Relaxed point defects in BaZrGe3O9 (P-6c2)

Each is one defect in a periodic cell, named by the atoms that it adds and removes. Nearby atoms may have rearranged, and its site needn't be the most stable one. Unless it was free, the lattice is the bulk crystal's, which may come from another functional.

One O vacancy (Ba6Ge18O53Zr6), relaxed in r2SCAN:
83
Lattice="0 0 10.4921 10.4202 6.0161 0 -10.4202 6.0161 0" pbc="T T T"
Zr 0.048 3.959 0.021
Zr -6.969 4.121 0.042
Ba 3.471 6.051 0.045
O -0.695 2.369 1.189
O 1.752 3.961 1.2
O -5.218 4.179 1.178
O -0.932 5.398 1.179
O 5.932 5.42 1.171
O -7.994 5.615 1.183
O -4.162 8.428 1.17
O 2.733 8.536 1.176
O -1.774 10.167 1.17
Ge -1.668 2.339 2.623
Ge 2.32 3.094 2.623
Ge -4.7 3.38 2.623
O -2.934 3.566 2.623
O 4.049 3.583 2.623
Ge -0.524 6.257 2.623
Ge 6.35 6.263 2.623
Ge -7.611 6.557 2.623
O 8.039 6.741 2.623
O -5.837 6.77 2.623
O 1.166 6.774 2.623
O -1.604 7.66 2.623
O 5.288 7.685 2.623
Ge -5.107 8.377 2.623
Ge 1.794 8.437 2.623
Ge -1.245 9.387 2.623
O 0.506 9.628 2.623
O 1.752 3.961 4.046
O -0.695 2.369 4.057
O -5.218 4.179 4.068
O -0.932 5.398 4.067
O 5.932 5.42 4.075
O -7.994 5.615 4.063
O -4.162 8.428 4.076
O 2.733 8.536 4.07
O -1.774 10.167 4.076
Zr 0.048 3.959 5.225
Zr -6.969 4.121 5.204
Ba 3.471 6.051 5.201
Zr -3.5 10.009 5.25
Ba -3.428 5.992 5.251
Ba -0.074 11.983 5.341
O 0.715 2.395 6.428
O -1.69 4.127 6.408
O 5.192 4.177 6.414
O 1.016 5.402 6.41
O 7.876 5.426 6.431
O -5.936 5.471 6.407
O -2.73 8.455 6.422
O 4.181 8.562 6.407
O 1.748 10.194 6.418
O -1.864 1.648 7.869
Ge 1.669 2.353 7.869
Ge -2.233 3.372 7.869
Ge 4.673 3.397 7.869
O -3.987 3.635 7.869
O 2.919 3.586 7.869
Ge 0.598 6.245 7.869
Ge -6.35 6.299 7.869
Ge 7.443 6.29 7.869
O -8.048 6.751 7.869
O -1.088 6.76 7.869
O 5.768 6.828 7.869
O -5.297 7.714 7.869
O 1.656 7.671 7.869
Ge -1.783 8.391 7.869
Ge 5.108 8.483 7.869
Ge 1.252 9.386 7.869
O -0.51 9.612 7.869
O 0.715 2.395 9.31
O -1.69 4.127 9.33
O 5.192 4.177 9.324
O 1.016 5.402 9.328
O 7.876 5.426 9.307
O -5.936 5.471 9.331
O -2.73 8.455 9.316
O 4.181 8.562 9.332
O 1.748 10.194 9.32
Ba -0.074 11.983 10.397
Ba -3.428 5.992 10.488
Zr -3.5 10.009 10.488
